Relaxed surfaces of Ag3Sn2Si3P6 (I-43m)

Miller indices refer to the conventional cell with roughly a = 10.3 Å. A slab's termination, or an adsorbate's site, needn't be the most stable one. Unless it was free, the lattice is the bulk crystal's, which may come from another functional.

A (100) slab with Ag3P6SiSn10 beyond the crystal's formula (24 Ag, 48 P, 22 Si and 24 Sn atoms), relaxed in r2SCAN+rVV10:
118
Lattice="10.3624 0 0 0 20.7248 0 0 0 25.7012" pbc="T T F"
Sn 1.518 8.588 7.37
Sn 9.519 12.62 7.354
Sn 8.821 1.663 7.483
Sn 0.859 18.606 7.464
Sn 7.935 6.799 7.604
Sn 2.406 3.519 7.725
Si 10.343 5.137 7.765
Sn 4.674 11.603 7.786
Sn 5.705 19.465 7.908
Ag 5.023 5.072 8.602
P 7.161 11.906 8.645
P 9.245 8.893 8.773
P 3.752 9.255 8.764
P 3.235 19.218 8.766
P 6.577 1.08 8.888
P 1.13 1.442 8.929
P 1.433 12.075 8.884
Ag 5.246 15.639 8.939
P 8.963 3.808 9.026
P 1.355 6.495 8.995
P 9.539 14.805 9.011
P 0.889 16.368 9.031
P 8.964 19.061 9.051
Ag 5.259 7.435 10.011
Si 8.077 10.438 10.044
Ag 7.269 5.312 10.123
Si 2.447 10.444 10.13
Ag 5.552 13.232 10.201
Si 2.35 20.668 10.203
Ag 5.151 2.886 10.255
Ag 2.935 5.036 10.292
Si 0.053 7.756 10.286
Si 0.174 13.195 10.325
Si 7.881 20.655 10.287
Si 10.25 2.596 10.382
Ag 2.954 15.748 10.449
Ag 4.862 17.936 10.359
Si 10.272 17.918 10.432
Ag 7.521 15.433 10.451
P 6.632 9.14 11.271
P 3.865 11.76 11.376
P 3.732 1.212 11.493
P 9.067 6.454 11.543
P 9.313 11.692 11.514
P 1.268 9.131 11.574
P 6.531 19.355 11.59
P 9.033 1.271 11.712
P 1.215 3.843 11.686
P 1.145 19.374 11.66
P 1.396 14.331 11.815
P 9.064 16.795 11.925
Ag 5.155 5.209 12.131
Sn 3.01 7.297 12.173
Ag 5.233 15.522 12.156
Sn 7.269 3.101 12.318
Sn 7.52 13.348 12.343
Si 5.24 10.392 12.538
Sn 2.961 17.724 12.514
Si 5.133 20.697 12.761
Si 10.314 5.21 12.94
Sn 8.143 8.182 13.187
Si 0.058 15.514 13.163
Sn 2.087 2.08 13.383
Sn 2.338 12.558 13.358
Ag 0.052 10.384 13.545
Sn 8.191 18.609 13.528
Ag 10.337 20.697 13.571
P 3.883 9.111 13.776
P 6.577 11.575 13.886
P 6.396 1.338 14.015
P 3.852 3.911 13.989
P 6.326 6.532 14.041
P 1.349 6.551 14.111
P 6.45 16.775 14.127
P 8.913 3.969 14.208
P 4.132 14.214 14.187
P 3.886 19.452 14.158
P 9.047 14.146 14.325
P 1.451 16.766 14.43
Si 5.069 2.585 15.319
Si 5.091 7.988 15.269
Ag 10.043 7.97 15.342
Ag 8.135 10.158 15.252
Ag 2.34 10.473 15.25
Ag 8.116 0.146 15.409
Ag 10.332 2.295 15.446
Si 2.7 5.251 15.414
Si 5.356 12.711 15.376
Si 5.234 18.15 15.415
Si 7.531 5.238 15.498
Ag 0.37 12.674 15.501
Si 7.628 15.462 15.571
Ag 2.088 20.594 15.578
Si 2.896 15.468 15.657
Ag 0.078 18.471 15.69
P 3.782 1.373 16.676
P 3.783 6.845 16.65
P 6.07 9.538 16.671
P 4.358 11.101 16.69
P 6.536 19.411 16.706
P 6.311 3.739 16.772
P 1.396 4.101 16.813
Ag 0.065 10.267 16.762
P 6.614 13.831 16.817
P 8.416 6.688 16.935
P 8.933 16.651 16.937
P 4.064 17.013 16.928
Ag 10.205 0.109 17.099
P 1.98 14 17.056
Sn 0.524 6.441 17.794
Si 5.161 0.044 17.936
Sn 9.855 14.303 17.915
Sn 7.587 1.662 17.977
Sn 2.754 19.107 18.098
Sn 3.64 3.518 18.218
Sn 6.04 7.3 18.238
Sn 4.337 13.286 18.347
Sn 6.699 17.318 18.331

A (100) slab with Ag2P16Si10Sn12 beyond the crystal's formula (20 Ag, 52 P, 28 Si and 24 Sn atoms, net moment 2.7 μB), relaxed in r2SCAN+rVV10:
124
Lattice="10.3624 0 0 0 20.7248 0 0 0 27.341" pbc="T T F"
Sn 6.943 1.393 7.118
Sn 3.36 19.588 7.079
P 4.237 1.449 7.428
P 6.078 19.511 7.353
Sn 8.728 11.619 8.328
Sn 1.715 8.899 8.353
Si 5.489 9.831 8.446
Sn 3.059 13.36 8.793
Sn 7.204 17.676 8.888
Si 5.167 0.076 8.958
Sn 3.176 3.227 9.071
Si 9.447 5.884 9.146
Sn 7.183 7.446 9.195
Si 0.852 14.849 9.165
P 1.404 16.921 9.469
P 9.048 19.423 9.53
P 1.299 1.493 9.644
P 8.881 3.875 9.725
P 6.478 11.499 9.739
P 9.17 13.962 9.683
P 6.622 1.479 9.821
P 1.125 6.671 9.818
P 1.466 11.481 9.838
P 3.695 19.39 9.776
P 3.896 8.891 9.857
P 8.975 9.147 10.016
Si 10.34 18.077 10.801
Ag 5.125 13.431 10.949
Ag 7.238 15.465 10.911
Si 7.921 0.048 10.951
Si 2.421 0.062 10.978
Si 0.008 2.747 11.006
Ag 3.08 15.495 10.97
Ag 5.167 17.594 10.969
Si 0.008 12.717 11.12
Ag 5.195 3.164 11.185
Ag 3.095 5.254 11.206
Ag 7.295 5.267 11.241
Si 2.759 10.269 11.22
Ag 5.177 7.216 11.325
Si 0.016 7.918 11.313
Si 7.653 10.392 11.295
P 9.05 16.8 12.159
P 1.175 19.391 12.229
P 6.55 19.467 12.207
P 3.785 1.282 12.345
P 9.147 1.36 12.327
P 1.326 14.093 12.334
P 1.277 3.95 12.455
P 3.936 11.669 12.49
P 9.062 6.625 12.627
P 1.394 9.112 12.61
P 6.442 9.065 12.637
P 9.039 11.62 12.556
Sn 2.975 17.645 12.915
Ag 5.187 15.518 12.95
Sn 7.301 13.45 13.145
Sn 7.329 3.025 13.17
Ag 5.198 5.156 13.254
Sn 3.098 7.32 13.413
Si 10.342 15.49 13.465
Si 5.182 20.68 13.531
Si 0 5.226 13.81
Si 5.161 10.416 13.876
Sn 8.279 18.586 13.928
Ag 0.016 0.025 14.087
Sn 2.148 2.156 14.171
Sn 2.12 12.456 14.196
Sn 8.156 8.262 14.426
Ag 0.005 10.388 14.391
P 1.261 16.841 14.704
P 6.575 16.794 14.731
P 3.881 19.281 14.714
P 3.858 14.286 14.785
P 6.458 1.231 14.886
P 9.118 14.237 14.851
P 3.966 3.822 15.015
P 8.966 3.899 14.996
P 6.507 11.813 15.007
P 1.368 6.439 15.134
P 6.356 6.515 15.112
P 3.869 9.106 15.182
Si 2.472 15.514 16.046
Si 5.197 17.988 16.028
Ag 10.358 18.69 16.016
Si 7.941 15.637 16.121
Ag 2.114 20.639 16.1
Ag 8.276 20.652 16.135
Ag 0.014 2.017 16.156
Si 5.19 13.189 16.221
Si 5.19 2.435 16.335
Si 2.739 5.134 16.39
Si 7.602 5.119 16.363
Ag 10.349 8.312 16.372
Ag 2.056 10.441 16.43
Ag 8.261 10.411 16.371
Ag 10.306 12.475 16.392
Si 5.158 7.829 16.54
P 3.794 16.759 17.325
P 1.441 3.702 17.52
P 6.647 14.425 17.503
P 9.077 17.015 17.484
P 6.306 19.235 17.523
P 3.699 1.306 17.616
P 8.876 6.516 17.565
P 1.297 14.407 17.602
P 6.48 3.688 17.697
P 3.989 11.944 17.658
P 3.867 6.483 17.811
P 6.585 8.985 17.872
Sn 2.002 18.46 18.146
Si 6.033 11.057 18.176
Si 4.265 20.022 18.195
Sn 8.357 1.954 18.27
Si 10.348 5.105 18.383
Sn 2.023 8.23 18.453
Sn 8.24 12.546 18.548
Si 0.307 16.075 18.895
Sn 3.547 14.287 19.013
Sn 6.896 17.007 18.988
P 9.418 3.732 19.913
P 0.897 6.395 19.988
Sn 1.761 3.788 20.223
Sn 8.541 6.318 20.262

A (100) slab with AgP6Si5Sn4 beyond the crystal's formula (10 Ag, 24 P, 14 Si and 10 Sn atoms, net moment 1.5 μB), relaxed in r2SCAN+rVV10:
58
Lattice="10.3624 0 0 0 10.3624 0 0 0 25.7012" pbc="T T F"
Sn 1.272 1.383 7.527
Sn 7.389 3.247 8.049
Sn 3.216 7.469 8.071
Si 9.579 4.703 8.439
Si 4.641 9.685 8.427
P 8.945 6.731 8.76
P 6.651 9.032 8.809
P 3.736 1.328 8.917
P 9.059 1.435 9.003
P 1.228 3.815 8.961
P 1.365 9.129 8.952
Si 10.32 7.824 10.148
Si 7.751 0.033 10.2
Ag 5.237 3.191 10.185
Ag 3.138 5.296 10.206
Ag 7.324 5.277 10.279
Ag 5.234 7.35 10.3
Si 2.541 0.073 10.357
Si -0.001 2.612 10.409
P 1.271 6.581 11.514
P 9.094 9.14 11.524
P 6.505 1.37 11.552
P 3.827 9.127 11.646
P 1.305 1.347 11.728
P 9.035 3.901 11.684
Ag 5.221 5.209 12.238
Sn 7.381 7.367 12.287
Sn 3.119 3.105 12.35
Si 0.009 5.267 12.85
Si 5.172 0.086 12.851
Sn 8.163 2.186 13.414
Sn 2.062 8.286 13.351
Ag 10.323 0.028 13.463
P 3.876 6.528 13.974
P 6.509 9.083 14.017
P 1.354 3.946 14.055
P 9.039 6.551 14.149
P 3.911 1.4 14.187
P 6.45 3.959 14.177
Si 2.64 5.254 15.344
Si 5.182 7.793 15.292
Ag 8.219 0.096 15.422
Ag 10.309 2.169 15.401
Ag 2.044 0.115 15.495
Si 7.793 5.215 15.502
Ag 10.306 8.373 15.516
Si 5.224 2.643 15.553
P 3.816 3.948 16.749
P 6.485 6.616 16.698
P 3.953 8.996 16.74
P 1.445 6.509 16.784
P 6.599 1.55 16.942
P 8.893 3.851 16.892
Si 0.541 4.503 17.274
Si 5.964 9.884 17.263
Sn 1.965 2.288 17.631
Sn 8.155 8.428 17.652
Sn 3.91 6.564 18.174

A (110) slab (12 Ag, 24 P, 12 Si and 8 Sn atoms), relaxed in r2SCAN+rVV10 with the first 21 atoms held:
56
Lattice="8.9741 0 0 -2.9914 8.4609 0 0 0 27.616" pbc="T T F"
Sn 1.767 2.498 11.527
P 5.219 1.061 12.719
Si 7.478 1.058 12.695
P -0.739 5.275 12.719
Si -1.496 7.403 12.695
P 5.219 7.381 12.687
Ag 4.166 3.4 13.089
Ag 1.817 5.061 13.089
P 2.266 0.017 14.527
P -0.739 2.142 14.527
Ag 1.817 2.569 14.527
Sn 6.665 4.23 14.527
Ag 4.166 5.892 14.527
Sn 1.767 7.694 14.527
Ag 4.166 3.4 15.966
Ag 1.817 5.061 15.966
P 5.219 1.061 16.336
P -0.739 5.275 16.336
Si 7.478 1.058 16.359
Si -1.496 7.403 16.359
P 5.219 7.381 16.368
P 5.251 3.923 6.988
P 1.948 6.259 6.988
Sn 7.726 3.224 7.264
Sn 0.464 8.359 7.264
Ag 4.437 6.274 7.449
Ag 1.092 1.544 7.669
Ag 7.638 0.637 8.716
Ag -1.946 7.414 8.716
Si 4.563 3.195 8.936
Si 1.491 5.367 8.936
P 5.138 1.003 8.973
P -0.767 5.179 8.973
P 2.295 3.245 9.073
Sn 4.718 6.672 10.241
P 2.234 0.013 10.867
P -0.733 2.11 10.867
P 5.216 4.216 10.882
Si 7.467 4.232 10.865
P 2.236 6.323 10.882
Si 1.501 8.45 10.865
Sn 1.855 2.624 17.646
P 2.257 0.1 18.12
P -0.658 2.161 18.12
Si 4.501 0.032 18.247
P 5.241 4.219 18.151
Si -1.47 4.254 18.247
P 2.23 6.347 18.151
Sn 4.729 6.688 18.872
Si 4.42 2.97 19.806
Si 1.327 5.157 19.806
Ag 7.298 0.847 19.86
Ag -1.634 7.163 19.86
P 2.272 3.213 20.227
P 4.909 0.871 20.285
P -0.815 4.919 20.285

A (211) slab (18 Ag, 36 P, 18 Si and 12 Sn atoms), relaxed in r2SCAN+rVV10 with the first 35 atoms held:
84
Lattice="8.9741 0 0 0 14.6547 0 0 0 27.9993" pbc="T T F"
Ag 4.166 7.327 11.43
P 2.252 0 11.911
P 2.266 3.678 11.876
P 2.266 10.976 11.876
Ag 4.808 0 12.338
Sn 4.758 3 12.268
Sn 4.758 11.655 12.268
P 5.219 5.487 12.92
Si 7.478 5.495 12.942
P 5.219 9.168 12.92
Si 7.478 9.159 12.942
Ag 7.157 1.439 13.169
Sn 1.767 7.327 13.233
Ag 7.157 13.216 13.169
Sn 0.683 0 14
P 8.211 3.649 14.018
Si 1.496 3.664 14
P 8.249 7.327 14.017
Si 1.496 10.991 14
P 8.211 11.006 14.018
Ag 4.808 1.439 14.83
Ag 4.808 13.216 14.83
P 2.252 1.809 15.044
P 2.252 12.846 15.044
P 2.228 5.519 15.061
Si 4.487 5.495 15.057
P 2.228 9.136 15.061
Si 4.487 9.159 15.057
Ag 7.157 0 15.661
P 5.257 3.649 16.106
P 5.244 7.327 16.142
P 5.257 11.006 16.106
Sn 7.749 4.327 16.498
Sn 7.749 10.327 16.498
Ag 7.799 7.327 16.569
Ag 1.717 0 8.163
P 2.174 2.308 8.693
P 2.174 12.347 8.693
Sn 7.898 0 8.957
Si 4.245 1.871 9.217
Si 4.245 12.784 9.217
Ag 4.399 5.861 9.252
Ag 4.399 8.793 9.252
Sn 6.958 7.327 9.382
Si 7.701 3.625 9.514
Si 7.701 11.03 9.514
P 5.309 0 9.697
P 5.423 3.639 9.71
P 5.423 11.016 9.71
P 8.2 1.821 10.831
Si 1.472 1.851 10.809
P 8.172 5.49 10.774
Ag 1.732 5.898 10.77
Ag 1.732 8.756 10.77
P 8.172 9.165 10.774
Si 1.472 12.804 10.809
P 8.2 12.834 10.831
P 8.186 1.837 17.168
Si 1.458 1.875 17.154
Si 1.458 12.78 17.154
P 8.186 12.817 17.168
Sn 4.852 0 17.524
Ag 1.158 5.889 17.453
Ag 1.158 8.766 17.453
P 2.33 0 18.073
P 2.209 3.69 18.257
Si 4.482 3.74 18.263
Sn 3.656 7.327 18.285
Si 4.482 10.915 18.263
P 2.209 10.964 18.257
Ag 7.426 5.646 18.934
Ag 7.426 9.009 18.934
P 5.191 1.848 19.272
P 5.191 12.807 19.272
Si 7.454 1.865 19.376
Si 7.454 12.789 19.376
P 4.958 5.505 19.501
P 4.958 9.15 19.501
Ag 1.39 0 20.333
P 8.063 3.711 20.438
P 8.063 10.944 20.438
P 7.935 0 20.597
Sn 1.404 2.74 20.578
Sn 1.404 11.914 20.578

A (100) slab (12 Ag, 24 P, 12 Si and 8 Sn atoms), relaxed in r2SCAN+rVV10 with the first 22 atoms held:
56
Lattice="10.3624 0 0 0 10.3624 0 0 0 24.05" pbc="T T F"
Si 2.591 0 10.347
Si 7.772 0 10.347
Si 0 2.591 10.347
Ag 5.181 3.147 10.347
Ag 3.147 5.181 10.347
Ag 7.216 5.181 10.347
Ag 5.181 7.216 10.347
Si 0 7.772 10.347
P 6.482 1.322 11.648
P 9.04 3.88 11.648
P 1.322 6.482 11.648
P 3.88 9.04 11.648
P 1.301 1.301 11.669
P 9.061 9.061 11.669
Ag 5.181 5.181 12.381
Sn 3.06 3.06 12.468
Sn 7.302 7.302 12.468
Si 5.181 0 12.937
Si 0 5.181 12.937
Sn 8.241 2.121 13.407
Sn 2.121 8.241 13.407
Ag 0 0 13.493
Sn 2.279 2.074 7.144
Sn 8.597 8.579 7.406
Si 5.31 0.032 7.591
Ag 0.205 0.235 7.842
Sn 6.521 2.509 7.927
Sn 3.097 7.142 7.874
Si 0.887 5.694 8.333
Ag 5.177 5.1 8.446
P 9.194 6.47 8.916
P 3.921 1.251 8.98
P 8.842 1.495 9.012
P 1.438 3.689 9.019
P 1.475 8.909 9.026
P 6.563 9.03 8.995
P 6.483 3.867 13.899
P 3.872 6.489 13.902
P 3.927 1.349 14.325
P 1.363 3.93 14.314
P 9.003 6.43 14.321
P 6.432 9.005 14.319
Ag 8.316 0.027 15.427
Ag 10.338 2.048 15.416
Si 7.61 4.977 15.446
Si 4.976 7.616 15.449
Ag 0.029 8.307 15.426
Ag 2.051 10.325 15.421
Si 5.384 2.739 15.453
Si 2.748 5.385 15.45
P 7.006 1.831 16.778
P 8.533 3.349 16.751
P 4.371 4.368 16.772
P 5.987 5.987 16.77
P 1.831 7 16.778
P 3.35 8.528 16.766

A (332) slab (30 Ag, 60 P, 30 Si and 20 Sn atoms), relaxed in r2SCAN+rVV10 with the first 55 atoms held:
140
Lattice="14.6547 0 0 0 17.1841 0 0 0 25.7905" pbc="T T F"
P 1.809 1.941 10.88
P 12.846 1.941 10.88
P 5.519 1.954 10.854
P 9.136 1.954 10.854
Si 1.832 14.841 10.87
Si 12.823 14.841 10.87
Ag 0 11.214 11.185
Ag 5.889 14.673 11.225
Ag 8.766 14.673 11.225
P 0 16.04 11.426
P 3.678 16.008 11.445
P 10.976 16.008 11.445
Ag 1.439 8.76 11.619
Ag 13.216 8.76 11.619
Sn 4.327 12.141 11.622
Sn 10.327 12.141 11.622
Sn 7.327 5.326 11.726
Ag 7.327 12.219 11.659
Si 5.495 8.592 11.974
Si 9.159 8.592 11.974
P 1.84 12.864 11.963
P 12.814 12.864 11.963
Si 3.664 5.468 12.526
Si 10.991 5.468 12.526
P 3.649 9.779 12.508
P 7.327 9.784 12.546
P 11.006 9.779 12.508
Sn 0 4.76 12.927
Si 5.495 2.343 13.079
Si 9.159 2.343 13.079
P 1.809 6.64 13.063
P 5.519 6.628 13.09
P 9.136 6.628 13.09
P 12.846 6.64 13.063
Ag 1.439 2.176 13.434
Ag 13.216 2.176 13.434
Ag 7.327 15.9 13.394
P 7.327 3.543 13.635
P 3.649 3.51 13.655
P 11.006 3.51 13.655
Ag 5.889 13.446 13.828
Ag 8.766 13.446 13.828
Sn 3 16.828 13.831
Sn 11.655 16.828 13.831
Sn 0 10.013 13.935
Ag 0 16.906 13.868
P 5.487 0.366 14.172
P 9.168 0.366 14.172
Si 1.832 13.279 14.183
Si 12.823 13.279 14.183
Si 3.664 10.154 14.736
Si 10.991 10.154 14.736
P 3.678 14.466 14.717
P 10.976 14.466 14.717
P 0 14.471 14.755
Sn 7.327 13.102 7.169
Si 3.654 13.173 7.843
Si 11 13.173 7.843
Ag 1.879 16.492 7.884
Ag 12.775 16.492 7.884
P 7.327 0.424 7.995
P 3.84 0.734 8.032
P 10.814 0.734 8.032
Si 5.461 16.44 8.128
Si 9.194 16.44 8.128
Sn 0 12.4 8.425
Si 5.485 10.169 8.559
Si 9.17 10.169 8.559
P 5.466 14.329 8.638
P 9.188 14.329 8.638
P 1.804 14.221 8.679
P 12.851 14.221 8.679
Ag 1.513 10.034 9.145
Ag 13.142 10.034 9.145
P 7.327 11.281 9.149
P 3.705 11.363 9.219
P 10.949 11.363 9.219
Sn 2.891 7.484 9.34
Sn 11.763 7.484 9.34
Ag 7.327 6.746 9.399
Sn 0 0.647 9.52
Si 1.827 3.818 9.579
Si 12.828 3.818 9.579
Ag 0 7.433 9.621
P 5.354 8.238 9.721
P 9.301 8.238 9.721
Ag 5.783 4.186 9.778
Ag 8.871 4.186 9.778
Si 3.655 0.791 10.274
Si 11 0.791 10.274
P 0 4.967 10.259
P 3.539 5.157 10.26
P 11.116 5.157 10.26
Sn 7.327 0.086 10.682
Sn 7.327 9.475 15.144
P 1.796 11.298 15.239
P 12.859 11.298 15.239
Si 1.862 6.941 15.333
Si 12.792 6.941 15.333
P 5.498 11.346 15.277
P 9.157 11.346 15.277
Ag 0 3.597 15.621
Ag 5.844 6.882 15.69
Ag 8.81 6.882 15.69
P 0 8.153 15.738
P 3.62 8.243 15.958
P 11.034 8.243 15.958
Ag 1.569 0.969 16.053
Ag 13.085 0.969 16.053
Sn 4.284 4.31 16.098
Sn 10.37 4.31 16.098
Ag 7.327 4.384 16.061
Sn 7.327 14.769 16.268
Si 5.484 0.874 16.409
Si 9.171 0.874 16.409
P 1.872 5.128 16.578
P 12.782 5.128 16.578
P 7.327 2.034 16.977
Si 3.61 14.914 16.975
Si 11.045 14.914 16.975
P 3.701 2.019 17.104
P 10.954 2.019 17.104
Sn 0 14.494 17.347
Si 5.432 11.787 17.546
Si 9.223 11.787 17.546
P 5.489 16.069 17.479
P 9.166 16.069 17.479
P 1.89 16.18 17.645
P 12.764 16.18 17.645
Ag 1.466 12.069 17.698
Ag 13.188 12.069 17.698
Ag 7.327 8.661 17.766
Ag 0 9.595 17.77
P 7.327 12.922 18.034
Sn 2.946 9.698 18.082
Sn 11.708 9.698 18.082
P 3.708 13.054 18.255
P 10.947 13.054 18.255
P 5.377 9.918 18.754
P 9.278 9.918 18.754

A (110) slab (12 Ag, 24 P, 12 Si and 8 Sn atoms), relaxed in r2SCAN+rVV10 with the first 23 atoms held:
56
Lattice="8.9741 0 0 -2.9914 8.4609 0 0 0 29.0547" pbc="T T F"
Ag 4.166 3.4 11.65
Ag 1.817 5.061 11.65
P 2.266 0.017 13.089
P -0.739 2.142 13.089
Ag 1.817 2.569 13.089
Sn 6.665 4.23 13.089
Ag 4.166 5.892 13.089
Sn 1.767 7.694 13.089
Ag 4.166 3.4 14.527
Ag 1.817 5.061 14.527
P 5.219 1.061 14.897
Si 7.478 1.058 14.92
P -0.739 5.275 14.897
Si -1.496 7.403 14.92
P 5.219 7.381 14.929
Sn 1.767 2.498 16.089
P 5.219 4.249 16.738
P 2.266 6.337 16.738
P 2.228 0.018 16.767
Si 4.487 0 16.752
P -0.725 2.107 16.767
Si -1.496 4.23 16.752
Sn 4.758 6.729 17.416
P 2.375 3.726 6.707
P 4.687 1.034 7.45
P -0.881 5.298 7.463
Ag 7.067 1.092 7.848
Si 1.254 5.172 7.838
Si 3.9 3.017 8.158
Sn 4.752 6.784 8.628
Si -1.481 4.344 9.342
P -0.852 8.362 9.421
Si 1.393 8.416 9.383
P -0.585 2.253 9.489
P 5.208 4.345 9.486
P 2.271 6.331 9.452
Sn 1.987 2.392 10.021
P 5.227 1.031 11.246
Si 7.511 1.072 11.235
P 5.174 7.38 11.2
P -0.781 5.283 11.31
Si -1.547 7.396 11.284
P 5.157 1.001 18.627
P 2.304 3.26 18.554
P -0.777 5.196 18.629
Si 4.595 3.19 18.665
Si 1.474 5.394 18.665
Ag 7.658 0.795 18.814
Ag -1.804 7.485 18.813
Ag 1.135 1.608 20.036
Sn 3.56 0.092 20.481
Sn -1.1 3.391 20.489
Ag 4.033 5.7 20.638
P 5.308 3.655 20.714
P 1.682 6.225 20.712
Ag 5.611 7.934 20.979

A (321) slab (24 Ag, 48 P, 24 Si and 16 Sn atoms), relaxed in r2SCAN+rVV10 with the first 56 atoms held:
112
Lattice="8.9741 0 0 -2.9914 22.3853 0 0 0 28.2517" pbc="T T F"
Sn 1.767 18.168 11.609
Ag 1.817 4.826 11.651
Sn -1.225 13.736 11.74
P 8.235 4.423 11.791
P 5.219 9.975 11.815
Si 7.478 9.993 11.8
P 2.228 15.602 11.78
Si 4.487 15.59 11.8
P -0.739 21.181 11.826
Ag 1.817 7.652 12.195
Ag 1.817 21.1 12.246
P 2.266 2.415 12.487
P -0.739 7.974 12.475
P 5.257 13.588 12.509
Sn 4.758 1.674 12.743
Ag 4.166 6.082 12.739
Ag 4.166 19.531 12.79
P -0.763 11.615 13.193
Si 1.496 11.592 13.185
Si -1.496 17.189 13.185
P 5.219 17.2 13.206
Ag 4.166 22.356 13.333
P 5.219 3.993 13.854
Si 7.478 3.997 13.877
P 2.266 9.581 13.866
P -0.763 15.167 13.876
Si 1.496 15.19 13.877
Sn -2.309 20.786 13.877
Sn 4.758 10.173 14.379
Ag 1.817 19.217 14.421
Sn 1.767 5.741 14.509
P 5.219 7.608 14.549
Si 1.496 1.999 14.569
P 8.211 1.981 14.585
Si 7.478 7.595 14.569
P 2.252 13.186 14.596
P -0.739 18.813 14.561
Ag 4.808 13.106 15.015
Ag 1.817 22.042 14.965
P -0.739 22.365 15.244
P -0.725 5.593 15.279
P 2.266 16.805 15.256
Sn 4.758 16.065 15.513
Ag 4.166 20.472 15.508
Ag 7.157 11.536 15.559
P 2.228 3.62 15.962
Si 4.487 3.598 15.954
P -0.763 9.205 15.975
Si 1.496 9.194 15.954
Ag -1.817 14.361 16.103
P 5.257 1.586 16.635
P 2.228 7.172 16.646
Si 4.487 7.195 16.647
Sn 0.683 12.792 16.647
Si -1.496 18.388 16.647
P 5.219 18.384 16.623
P 3.027 18.452 7.602
Ag -1.002 21.691 8.226
P -0.47 19.339 8.357
Sn 4.944 21.679 8.878
P 2.295 1.545 9.102
Si 1.685 19.389 9.085
Si 4.35 17.923 9.212
Si 4.352 0.976 9.592
P 4.778 15.775 9.562
P 2.448 21.467 9.761
Ag -1.796 15.883 9.924
Si 7.742 2.808 10.198
Ag 4.412 4.977 10.326
P 5.463 2.725 10.367
Si -1.418 19.526 10.374
P 5.286 19.575 10.432
Ag 1.34 13.735 10.568
Sn 6.941 6.446 10.795
Ag 4.359 7.86 10.799
P 2.142 11.491 10.997
Si 1.502 0.808 11.086
P 8.246 0.759 11.088
P -0.671 17.591 11.199
Si 4.214 11.904 11.526
Sn 7.728 2.038 17.106
Ag 4.448 10.761 17.123
Sn 1.884 20.101 17.308
Si -1.518 22.005 17.325
P 5.106 5.175 17.418
Si 1.501 16.3 17.354
P -0.776 16.362 17.351
P 5.21 21.909 17.365
P 1.972 10.717 17.492
Ag 7.596 4.882 17.688
Ag 4.432 14.316 17.652
P -0.625 20.022 17.915
Sn 7.622 7.772 18.096
P 5.208 8.599 18.208
P 1.967 14.326 18.236
Ag 0.987 3.292 18.274
Ag 1.011 6.091 18.524
P 2.21 17.968 18.703
P 2.223 1.154 18.797
Si 4.498 1.252 18.78
Si 4.473 17.926 18.781
Sn 3.362 4.502 19.286
P 2.218 21.583 19.394
P 5.056 15.905 19.504
Si 4.478 21.554 19.545
Ag 7.377 2.818 19.751
Sn -1.595 16.817 19.796
Ag -1.597 19.547 20.111
P 4.919 2.786 20.323
P 4.947 19.488 20.372
Sn -1.575 22.172 20.908
P 8.073 0.753 20.967
